Relaxed structures from a DFT study of an adlayer of CH3C on Al-terminated Al3Ti(110)

They can include metastable forms and reference structures, such as a clean host or a free molecule. Learned potentials proposed many of the starting structures, and made any amorphous part.

A slab (Al66C26H39Ti18), relaxed in rev-vdW-DF2 with the first 48 atoms held:
149
Lattice="10.842 0 0 -2.7105 12.9145 0 0 0 25" pbc="T T F"
Al 1.355 2.152 6
Al 4.066 2.152 6
Al 6.776 2.152 6
Al 9.487 2.152 6
Al -1.355 6.457 6
Al 1.355 6.457 6
Al 4.066 6.457 6
Al 6.776 6.457 6
Al -1.355 10.762 6
Al 1.355 10.762 6
Al 4.066 10.762 6
Al 6.776 10.762 6
Al 0 0 7.355
Ti 2.711 0 7.355
Al 5.421 0 7.355
Ti 8.132 0 7.355
Ti 0 4.305 7.355
Al 2.71 4.305 7.355
Ti 5.421 4.305 7.355
Al 8.132 4.305 7.355
Al 0 8.61 7.355
Ti 2.711 8.61 7.355
Al 5.421 8.61 7.355
Ti 8.131 8.61 7.355
Al 1.355 2.152 8.71
Al 4.066 2.152 8.71
Al 6.776 2.152 8.71
Al 9.487 2.152 8.71
Al -1.355 6.457 8.71
Al 1.355 6.457 8.71
Al 4.066 6.457 8.71
Al 6.776 6.457 8.71
Al -1.355 10.762 8.71
Al 1.355 10.762 8.71
Al 4.066 10.762 8.71
Al 6.776 10.762 8.71
Ti 0 0 10.066
Al 2.711 0 10.066
Ti 5.421 0 10.066
Al 8.132 0 10.066
Al 0 4.305 10.066
Ti 2.71 4.305 10.066
Al 5.421 4.305 10.066
Ti 8.132 4.305 10.066
Ti 0 8.61 10.066
Al 2.711 8.61 10.066
Ti 5.421 8.61 10.066
Al 8.131 8.61 10.066
Al 1.374 2.163 11.3
Al 6.797 2.133 11.42
Al 9.5 2.111 11.45
Al 4.085 2.192 11.383
Al 9.469 6.428 11.449
Al 4.029 6.467 11.388
Al 6.746 6.484 11.356
Al 6.734 10.704 11.429
Al -1.39 10.764 11.398
Al 1.332 10.732 11.468
Al 4.049 10.789 11.461
Al 1.329 6.423 11.565
Al 8.074 4.385 12.635
Al -0.295 8.681 12.724
Al 7.924 12.745 12.734
Al 5.593 0.047 12.802
Ti -0.039 4.244 12.777
Al 2.703 4.221 12.828
Ti 5.445 4.339 12.845
Al 4.967 8.582 12.769
Ti 2.726 0.019 12.875
Ti 5.431 12.865 13.809
Al 1.171 2.057 13.873
Al 4.048 2.272 14.067
Al 6.822 2.341 14.071
Al 4.019 6.239 14.091
Al 9.463 2.675 14.196
Al 6.672 6.443 14.173
Ti 2.208 8.428 14.186
Al 3.914 10.7 14.25
Al 1.231 11.095 14.218
C 1.073 0.13 14.263
C 4.216 0.269 14.334
Al 9.456 6.099 14.256
C 6.281 8.511 14.293
Al -1.341 11.021 14.251
Al 6.799 10.509 14.402
Al 1.166 5.983 14.47
C -0.087 7.786 14.518
C 2.447 3.193 14.679
C 5.465 3.6 14.738
C -0.248 4.573 14.841
Ti 8.447 8.417 14.764
C 8.237 1.536 15.185
C 5.37 11.632 15.304
C 2.708 6.907 15.408
C 2.428 10.001 15.383
C 8.067 6.616 15.585
C 5.703 8.358 15.736
C 8.384 10.193 15.651
C 0.837 0.318 15.782
C 4.474 0.31 15.86
H 4.71 8.822 15.852
C 2.546 3.79 16.043
H 5.561 7.295 16.042
C -0.19 8.261 15.963
H 5.531 0.126 16.115
H 10.649 0.062 16.07
H 1.018 1.358 16.127
H 0.142 9.295 16.127
C 5.715 3.889 16.206
H 3.466 4.362 16.196
H 4.199 1.28 16.32
C -0.55 4.178 16.29
H 1.723 4.491 16.277
H 6.795 3.903 16.419
H -1.226 8.221 16.406
H 1.146 12.483 16.405
H -1.177 12.622 16.387
H 9.214 4.016 16.461
H 5.348 4.892 16.506
H 6.366 8.768 16.521
H -0.039 3.239 16.586
C 8.154 1.584 16.704
H 0.355 7.599 16.657
H 2.503 3.011 16.833
C 5.36 11.469 16.811
H 5.275 3.156 16.907
C 2.875 6.877 16.922
C 2.448 10.133 16.9
H -0.249 4.938 17.032
H 7.252 1.083 17.09
H 8.131 2.602 17.125
C 8.041 6.314 17.069
H 9.019 1.088 17.175
H 3.827 7.344 17.228
H 5.346 10.43 17.171
C 8.488 10.404 17.151
H 7.805 5.27 17.332
H 3.281 9.561 17.336
H 2.551 11.163 17.268
H 6.246 11.94 17.26
H 4.487 11.964 17.262
H 2.878 5.866 17.356
H 2.087 7.44 17.448
H 1.529 9.729 17.36
H -1.324 10.224 17.515
H 8.215 11.412 17.499
H 9 6.543 17.57
H 7.271 6.927 17.579
H 7.835 9.709 17.713

A slab (Al66C28H42Ti18), relaxed in rev-vdW-DF2 with the first 48 atoms held:
154
Lattice="10.842 0 0 -2.7105 12.9145 0 0 0 25" pbc="T T F"
Al 1.355 2.152 6
Al 4.066 2.152 6
Al 6.776 2.152 6
Al 9.487 2.152 6
Al -1.355 6.457 6
Al 1.355 6.457 6
Al 4.066 6.457 6
Al 6.776 6.457 6
Al -1.355 10.762 6
Al 1.355 10.762 6
Al 4.066 10.762 6
Al 6.776 10.762 6
Al 0 0 7.355
Ti 2.711 0 7.355
Al 5.421 0 7.355
Ti 8.132 0 7.355
Ti 0 4.305 7.355
Al 2.71 4.305 7.355
Ti 5.421 4.305 7.355
Al 8.132 4.305 7.355
Al 0 8.61 7.355
Ti 2.711 8.61 7.355
Al 5.421 8.61 7.355
Ti 8.131 8.61 7.355
Al 1.355 2.152 8.71
Al 4.066 2.152 8.71
Al 6.776 2.152 8.71
Al 9.487 2.152 8.71
Al -1.355 6.457 8.71
Al 1.355 6.457 8.71
Al 4.066 6.457 8.71
Al 6.776 6.457 8.71
Al -1.355 10.762 8.71
Al 1.355 10.762 8.71
Al 4.066 10.762 8.71
Al 6.776 10.762 8.71
Ti 0 0 10.066
Al 2.711 0 10.066
Ti 5.421 0 10.066
Al 8.132 0 10.066
Al 0 4.305 10.066
Ti 2.71 4.305 10.066
Al 5.421 4.305 10.066
Ti 8.132 4.305 10.066
Ti 0 8.61 10.066
Al 2.711 8.61 10.066
Ti 5.421 8.61 10.066
Al 8.131 8.61 10.066
Al 6.748 2.323 11.323
Al -1.346 6.529 11.339
Al 6.688 6.472 11.314
Al 4.115 10.749 11.344
Al 9.486 2.115 11.425
Al 3.972 2.199 11.387
Al 1.313 6.425 11.438
Al 4.036 6.465 11.357
Al -1.318 10.724 11.431
Al 6.833 10.75 11.414
Al 1.423 10.8 11.46
Al 1.271 1.993 11.577
Al 2.384 4.17 12.641
Al 0.186 8.68 12.645
Ti 5.048 4.389 12.741
Al 5.522 8.575 12.72
Ti -0.439 4.487 12.846
Ti 8.292 8.592 12.785
Ti 2.876 8.141 13.06
Ti 0.104 12.871 13.058
Al 5.656 0.868 13.182
Ti 5.389 12.707 13.228
Al 7.886 5.915 13.477
Al 0.137 0.344 13.754
Al 6.964 3.382 13.906
Al 3.78 10.476 13.882
Al 6.932 10.798 14.043
Al 9.205 2.307 14.07
Al -1.081 10.395 14.214
C 8.732 4.31 14.331
C 4.16 0.711 14.448
C 7.337 1.455 14.372
Al 3.796 2.658 14.464
Al 1.425 5.736 14.599
Al 4.684 6.508 14.561
C -0.956 12.324 14.596
Al 1.142 2.967 14.671
C 5.212 4.277 14.687
Al -0.814 7.248 14.662
C 5.184 11.511 14.827
C 2.716 7.307 14.949
Al 1.588 9.219 14.883
Al 7.068 8.061 14.97
C 8.13 9.747 15.129
C -0.217 1.739 15.229
H 1.354 11.693 15.47
H 2.937 12.447 15.533
C 1.86 12.673 15.568
C 8.963 4.617 15.839
C 7.158 1.413 15.912
C 5.868 7.121 16.023
C 2.675 3.279 16.135
H -0.838 4.438 16.142
H 8.728 5.676 16.08
C -1.04 12.479 16.101
H 6.099 1.448 16.206
C 5.487 4.256 16.184
C 1.871 4.397 16.189
C 5.101 11.166 16.317
H 7.595 0.525 16.374
H 2.018 0.564 16.39
H 7.632 2.272 16.415
H 6.383 4.853 16.42
H 8.326 4.042 16.534
C 2.926 7.371 16.479
C -0.377 8.063 16.491
C 0.464 9.145 16.503
H 5.266 10.093 16.525
H -2.045 12.345 16.513
H 4.37 0.113 16.594
H 5.613 3.245 16.598
H -0.397 11.751 16.619
C 10.3 1.517 16.709
C 8.096 9.883 16.681
H 4.109 11.413 16.738
H 4.665 4.713 16.756
H 3.524 8.258 16.764
H 9.73 0.586 16.878
H 3.456 6.497 16.886
H 5.834 11.728 16.924
H 1.976 7.416 17.029
H 7.543 10.781 16.982
H 9.681 2.326 17.134
H -1.746 9.963 17.114
H 7.593 9.046 17.2
H 3.705 1.716 17.288
H 0.349 1.448 17.353
C 3.034 2.57 17.43
C 1.319 4.818 17.535
H 0.647 5.677 17.461
C 5.844 7.07 17.53
H 1.485 10.726 17.624
H 9.37 6.606 17.733
C -0.883 7.529 17.819
C 0.859 9.837 17.793
H 2.138 2.21 17.965
H 0.752 3.992 18.001
H 5.162 6.313 17.965
H 6.841 6.863 17.964
H 5.53 8.036 17.974
H 3.535 3.276 18.115
H 2.127 5.08 18.241
H -1.519 8.274 18.327
H 1.439 9.151 18.439
H -0.017 10.152 18.389
H -0.049 7.334 18.518

A slab (Al66C28H42Ti18), relaxed in rev-vdW-DF2 with the first 48 atoms held:
154
Lattice="10.842 0 0 -2.7105 12.9145 0 0 0 25" pbc="T T F"
Al 1.355 2.152 6
Al 4.066 2.152 6
Al 6.776 2.152 6
Al 9.487 2.152 6
Al -1.355 6.457 6
Al 1.355 6.457 6
Al 4.066 6.457 6
Al 6.776 6.457 6
Al -1.355 10.762 6
Al 1.355 10.762 6
Al 4.066 10.762 6
Al 6.776 10.762 6
Al 0 0 7.355
Ti 2.711 0 7.355
Al 5.421 0 7.355
Ti 8.132 0 7.355
Ti 0 4.305 7.355
Al 2.71 4.305 7.355
Ti 5.421 4.305 7.355
Al 8.132 4.305 7.355
Al 0 8.61 7.355
Ti 2.711 8.61 7.355
Al 5.421 8.61 7.355
Ti 8.131 8.61 7.355
Al 1.355 2.152 8.71
Al 4.066 2.152 8.71
Al 6.776 2.152 8.71
Al 9.487 2.152 8.71
Al -1.355 6.457 8.71
Al 1.355 6.457 8.71
Al 4.066 6.457 8.71
Al 6.776 6.457 8.71
Al -1.355 10.762 8.71
Al 1.355 10.762 8.71
Al 4.066 10.762 8.71
Al 6.776 10.762 8.71
Ti 0 0 10.066
Al 2.711 0 10.066
Ti 5.421 0 10.066
Al 8.132 0 10.066
Al 0 4.305 10.066
Ti 2.71 4.305 10.066
Al 5.421 4.305 10.066
Ti 8.132 4.305 10.066
Ti 0 8.61 10.066
Al 2.711 8.61 10.066
Ti 5.421 8.61 10.066
Al 8.131 8.61 10.066
Al 4.062 2.095 11.346
Al 9.454 2.189 11.433
Al 1.292 6.525 11.389
Al 6.759 6.49 11.424
Al -1.36 10.681 11.412
Al 1.318 10.738 11.422
Al 6.697 10.724 11.373
Al 1.362 2.215 11.472
Al 6.779 2.176 11.504
Al -1.356 6.502 11.494
Al 4.106 6.528 11.465
Al 4.053 10.703 11.465
Al 0.095 8.619 12.604
Al 5.515 8.59 12.611
Ti 5.218 4.135 12.725
Al 8.036 4.609 12.747
Al 2.631 4.79 12.72
Ti 2.51 0.008 12.815
Ti -0.121 4.256 12.795
Ti 7.959 0.015 12.869
Ti 2.832 8.633 12.931
Ti 8.226 8.642 12.948
Al 2.46 12.358 13.131
Al 7.844 12.024 13.205
Al 0.535 1.679 13.916
Al 3.104 2.463 14.019
Al 6.332 1.995 14.26
Al 8.935 2.648 14.258
Al 4.194 6.614 14.329
Al -1.157 6.721 14.317
C 3.772 0.519 14.39
C 9.586 0.685 14.379
Al -1.038 10.291 14.42
Al 4.405 10.366 14.398
C -1.388 12.372 14.376
C 4.04 12.549 14.433
C 4.834 3.477 14.561
Al 1.365 5.322 14.786
C 3.097 8.5 14.865
C 8.477 8.472 14.885
C 0.258 3.565 14.959
Al 6.574 4.766 14.972
Al 6.431 8.223 15.041
Al 1.054 8.385 15.041
C 1.545 2.906 15.362
H 6.665 10.536 15.411
H 1.159 10.706 15.378
C 7.456 3.014 15.579
C 4.041 0.293 15.696
C 9.542 0.347 15.712
C 5.748 6.454 15.658
C 0.317 6.681 15.717
C 5.79 9.973 15.806
C 0.378 10.052 15.817
C -1.481 12.434 15.88
C 4.506 3.659 16.032
H 9.403 4.519 16.009
C 3.984 12.639 15.95
H 3.669 4.382 16.133
H 1.708 12.249 16.052
H 6.712 12.233 16.06
C -0.585 3.861 16.213
H 0.647 0.378 16.252
H 6.106 0.573 16.343
H -0.468 12.562 16.3
H 5.003 12.803 16.334
C 3.199 8.423 16.389
C 8.565 8.446 16.413
H -1.925 11.553 16.383
H 3.919 1.015 16.509
H 9.66 1.071 16.529
H 3.599 11.744 16.474
H 4.231 2.746 16.575
H 5.33 4.078 16.639
H 9.879 2.959 16.712
H 4.232 8.351 16.734
H 2.684 7.534 16.805
H -1.245 8.406 16.765
C 1.71 2.572 16.854
H 8.064 7.562 16.861
H 2.76 9.31 16.88
H 8.105 9.34 16.868
H 2.475 1.814 17.034
H 0.039 4.352 16.972
C 7.527 2.743 17.082
C 5.572 6.443 17.211
H 0.795 2.18 17.323
C 0.198 6.675 17.261
C 0.289 10.314 17.33
C 5.676 10.252 17.32
H 8.057 1.817 17.37
H 2.002 3.457 17.447
H 6.524 2.646 17.541
H 8.023 3.563 17.637
H 4.599 6.045 17.552
H -0.745 6.237 17.632
H 5.913 11.3 17.581
H 0.468 11.374 17.584
H 6.344 5.82 17.702
H 1.013 6.096 17.734
H 5.67 7.436 17.684
H 0.263 7.678 17.716
H 4.672 10.075 17.73
H -0.692 10.073 17.767
H 6.363 9.637 17.93
H 1.03 9.744 17.922
